Relaxed point defects in RbFe2P2 (I4/mmm)

Each is one defect in a periodic cell, named by the atoms that it adds and removes. Nearby atoms may have rearranged, and its site needn't be the most stable one. Unless it was free, the lattice is the bulk crystal's, which may come from another functional.

One interstitial Si atom (Fe32P32Rb16Si), relaxed in r2SCAN with the lattice free:
81
Lattice="-7.7768 -7.7843 0.0847 -3.686 11.4746 -0.0666 0.3608 23.1488 -14.4463" pbc="T T T"
Rb -3.395 30.807 -14.468
Rb -7.258 26.875 -14.416
P -1.554 25.013 -12.406
P -5.434 17.284 -12.155
P -9.288 21.182 -12.207
P -5.399 21.181 -12.168
P -5.349 25.032 -12.158
P -5.318 28.857 -12.17
P -1.559 21.235 -12.136
P -9.201 24.966 -12.111
Fe -7.407 17.343 -11.062
Fe -9.239 19.213 -11.123
Fe -5.398 19.226 -10.952
Fe -7.36 21.202 -10.971
Fe -3.393 25.011 -10.97
Fe -9.331 15.399 -10.857
Fe -1.638 19.334 -10.859
Fe -11.144 21.089 -10.884
Fe -3.473 21.164 -10.902
Fe -9.201 23.03 -10.863
Fe -5.419 23.116 -10.918
Fe -7.245 24.955 -10.876
Fe -5.295 26.927 -10.92
Fe -7.446 13.505 -10.794
Fe -5.506 15.432 -10.827
Fe -3.562 17.377 -10.844
P -7.353 19.264 -9.751
P -3.495 23.097 -9.671
P -7.41 15.449 -9.575
P -3.551 15.437 -9.582
P -11.128 19.187 -9.629
P -3.554 19.285 -9.582
P -7.457 11.547 -9.545
P -3.608 11.566 -9.532
Si -9.143 17.602 -9.403
Rb -5.604 17.284 -7.263
Rb -1.673 17.314 -7.293
Rb -5.466 21.101 -7.3
Rb -5.589 9.455 -7.2
Rb -9.393 13.364 -7.193
Rb -5.546 13.408 -7.245
Rb -1.684 13.473 -7.235
Rb -5.785 5.493 -6.437
P -7.532 11.402 -4.904
P -3.689 11.442 -4.874
P -3.649 15.301 -4.944
P -3.61 19.147 -4.93
P -7.608 7.562 -4.769
P -3.758 7.6 -4.828
P -7.47 15.213 -4.802
P -7.677 3.678 -4.722
Fe -3.695 13.403 -3.65
Fe -3.599 17.205 -3.672
Fe -1.85 7.659 -3.584
Fe -7.586 9.524 -3.583
Fe -3.705 9.515 -3.594
Fe -9.429 11.355 -3.613
Fe -5.633 11.453 -3.622
Fe -1.788 11.455 -3.567
Fe -7.48 13.278 -3.585
Fe -5.519 15.246 -3.614
Fe -7.688 1.792 -3.478
Fe -5.741 3.739 -3.474
Fe -7.616 5.617 -3.489
Fe -3.784 5.709 -3.519
Fe -9.546 7.566 -3.547
Fe -5.652 7.574 -3.531
P -5.733 1.795 -2.256
P -1.882 1.872 -2.276
P -9.559 5.633 -2.272
P -5.694 5.674 -2.252
P -1.828 5.729 -2.316
P -5.642 9.536 -2.334
P -5.796 -1.993 -2.237
P -9.59 1.769 -2.216
Rb -3.796 3.795 -0.067
Rb -7.574 7.592 -0.06
Rb -3.681 11.458 -0.116
Rb -7.712 -3.925 0.022
Rb -7.676 -0.088 -0.007
Rb -3.85 -0.072 0.007
